Relaxed structures: I4/mmm In(101) on Fm-3m YH2(110)

10 cells of In(101) on 5 of YH2(110), with [12-1] along [1-11]; the film is strained by +4.5% and −4.3% in the plane and +0.5% along its normal. The learned potential PET-MAD placed the film on the substrate, for up to three pairs of terminations. DFT then relaxed up to 6 Å on each side of the interface, with the rest of the substrate held and the rest of the film rigid, and the same atoms of each slab alone.

The interface (H70In50Y35), relaxed in r2SCAN+rVV10:
155
Lattice="-7.342 5.1916 0 -3.671 -10.3832 0 0 0 38.4" pbc="T T F"
H -9.166 -6.423 7.027
H -5.495 -6.423 7.027
H -9.17 -3.959 7.027
H -5.499 -3.959 7.027
H -1.828 -3.959 7.027
H -9.166 -1.231 7.027
H -5.495 -1.231 7.027
H -1.824 -1.231 7.027
H -5.499 1.233 7.027
H -1.828 1.233 7.027
Y -11.002 -5.194 7.34
Y -7.331 -5.194 7.34
Y -3.66 -5.194 7.34
Y -7.331 -0.002 7.34
Y -3.66 -0.002 7.34
Y -5.502 -7.788 8.941
Y -9.173 -2.596 8.941
Y -5.502 -2.596 8.941
Y -1.831 -2.596 8.941
Y -5.502 2.595 8.941
H -3.667 -9.067 8.996
H -7.34 -6.506 8.999
H -3.669 -6.506 8.999
H -7.338 -3.876 8.996
H -3.667 -3.876 8.996
H -7.34 -1.314 8.999
H -3.669 -1.314 8.999
H -7.338 1.316 8.996
H -3.667 1.316 8.996
H -7.34 3.877 8.999
H -5.507 -9.066 10.829
H -5.507 -6.506 10.825
Y -7.341 -5.192 10.84
Y -3.67 -5.192 10.84
H -9.178 -3.875 10.829
H -5.507 -3.875 10.829
H -1.836 -3.875 10.829
H -9.178 -1.315 10.825
H -5.507 -1.315 10.825
H -1.836 -1.315 10.825
Y -7.341 -0.001 10.84
Y -3.67 -0.001 10.84
H -5.507 1.317 10.829
H -5.507 3.877 10.825
Y -7.341 5.191 10.84
H -3.671 -9.085 12.661
Y -5.506 -7.787 12.661
H -7.342 -6.489 12.661
H -3.671 -6.489 12.661
H -7.342 -3.894 12.661
H -3.671 -3.894 12.661
Y -9.178 -2.596 12.661
Y -5.506 -2.596 12.661
Y -1.835 -2.596 12.661
H -7.342 -1.298 12.661
H -3.671 -1.298 12.661
H -7.342 1.298 12.661
H -3.671 1.298 12.661
Y -5.506 2.596 12.661
H -7.342 3.894 12.661
H -9.177 -6.477 14.508
H -5.504 -6.479 14.506
Y -7.339 -5.191 14.476
Y -3.669 -5.19 14.479
H -9.178 -3.905 14.511
H -5.507 -3.901 14.512
H -1.838 -3.898 14.511
H -9.178 -1.291 14.51
H -5.508 -1.29 14.514
H -1.837 -1.285 14.511
Y -7.345 0 14.475
Y -3.676 -0.001 14.475
Y -0.002 0.001 14.473
H -5.51 1.288 14.509
H -1.839 1.286 14.507
H -3.671 -9.095 16.34
H -7.344 -6.485 16.338
H -3.669 -6.483 16.342
H -7.342 -3.917 16.348
H -3.676 -3.9 16.344
H -7.338 -1.285 16.331
H -3.678 -1.281 16.348
H -7.352 1.293 16.328
H -3.675 1.288 16.34
H -7.345 3.916 16.342
Y -5.505 -7.788 16.359
Y -9.171 -2.602 16.371
Y -5.514 -2.599 16.378
Y -1.84 -2.585 16.37
Y -5.515 2.601 16.364
H -5.498 -6.364 17.949
H -9.183 -6.348 17.938
H -9.176 -4.05 17.935
H -1.846 -4.023 17.947
H -9.177 -1.139 17.915
H -1.846 -1.137 17.937
H -5.513 1.151 17.921
H -1.842 1.16 17.933
H -5.51 -4.045 17.953
H -5.51 -1.153 17.953
Y -3.675 -10.375 18.22
Y -7.341 -5.218 18.215
Y -3.669 -5.188 18.202
Y -7.35 0.013 18.182
Y -3.681 0.01 18.216
In -7.361 -2.619 20.209
In -7.359 2.613 20.248
In -3.649 -7.782 20.36
In -3.687 -2.574 20.403
In -3.704 2.587 20.357
In -5.514 -5.212 20.942
In -9.128 -0.024 20.895
In -1.819 0.039 20.949
In -9.205 -5.207 20.972
In -5.553 0.03 20.964
In -8.683 -2.593 23.048
In -5.413 -3.284 23.239
In -6.786 2.702 23.241
In -3.544 1.451 23.329
In -3.801 -9.745 23.426
In -4.59 -6.781 23.356
In -2.686 -1.619 23.352
In -7.712 -5.838 23.45
In -2.231 -4.615 23.648
In -6.401 -0.405 23.685
In -5.751 -8.369 26.156
In -3.181 -6.293 26.156
In -6.485 -5.254 26.156
In -9.789 -4.216 26.156
In -3.916 -3.178 26.156
In -7.22 -2.139 26.156
In -1.346 -1.101 26.156
In -4.65 -0.063 26.156
In -7.954 0.976 26.156
In -5.384 3.052 26.156
In -3.93 -7.998 28.796
In -7.234 -6.96 28.796
In -4.665 -4.883 28.796
In -7.968 -3.845 28.796
In -2.095 -2.807 28.796
In -5.399 -1.768 28.796
In -8.703 -0.73 28.796
In -2.829 0.308 28.796
In -6.133 1.347 28.796
In -6.867 4.462 28.796
In -5.444 -6.701 31.497
In -8.748 -5.662 31.497
In -2.875 -4.624 31.497
In -6.179 -3.586 31.497
In -9.483 -2.548 31.497
In -3.609 -1.509 31.497
In -6.913 -0.471 31.497
In -1.039 0.568 31.497
In -4.343 1.606 31.497
In -7.647 2.644 31.497

The strained slab of I4/mmm In(101) alone (In50), relaxed in r2SCAN+rVV10:
50
Lattice="-7.342 5.1916 0 -3.671 -10.3832 0 0 0 24" pbc="T T F"
In -3.255 -8.001 6.611
In -6.564 -6.962 6.614
In -9.862 -5.925 6.614
In -3.994 -4.887 6.611
In -7.292 -3.844 6.612
In -1.422 -2.807 6.614
In -4.722 -1.77 6.611
In -8.033 -0.731 6.613
In -2.153 0.309 6.613
In -5.461 1.343 6.619
In -4.011 -9.85 9.281
In -4.745 -6.735 9.28
In -8.05 -5.696 9.282
In -2.179 -4.657 9.281
In -5.481 -3.619 9.281
In -8.784 -2.581 9.281
In -2.912 -1.542 9.281
In -6.216 -0.506 9.281
In -3.643 1.573 9.283
In -6.951 2.61 9.284
In -5.556 -8.418 11.999
In -2.986 -6.341 11.999
In -6.29 -5.303 11.999
In -9.594 -4.265 11.999
In -3.72 -3.226 11.999
In -7.024 -2.188 11.999
In -1.151 -1.15 11.999
In -4.455 -0.111 11.999
In -7.758 0.927 11.999
In -5.189 3.004 11.999
In -3.735 -8.047 14.639
In -7.039 -7.009 14.639
In -4.469 -4.932 14.639
In -7.773 -3.894 14.639
In -1.899 -2.855 14.639
In -5.203 -1.817 14.639
In -8.507 -0.779 14.639
In -2.634 0.26 14.639
In -5.938 1.298 14.639
In -6.672 4.413 14.639
In -5.249 -6.75 17.34
In -8.553 -5.711 17.34
In -2.679 -4.673 17.34
In -5.983 -3.635 17.34
In -9.287 -2.596 17.34
In -3.414 -1.558 17.34
In -6.718 -0.52 17.34
In -0.844 0.519 17.34
In -4.148 1.557 17.34
In -7.452 2.595 17.34
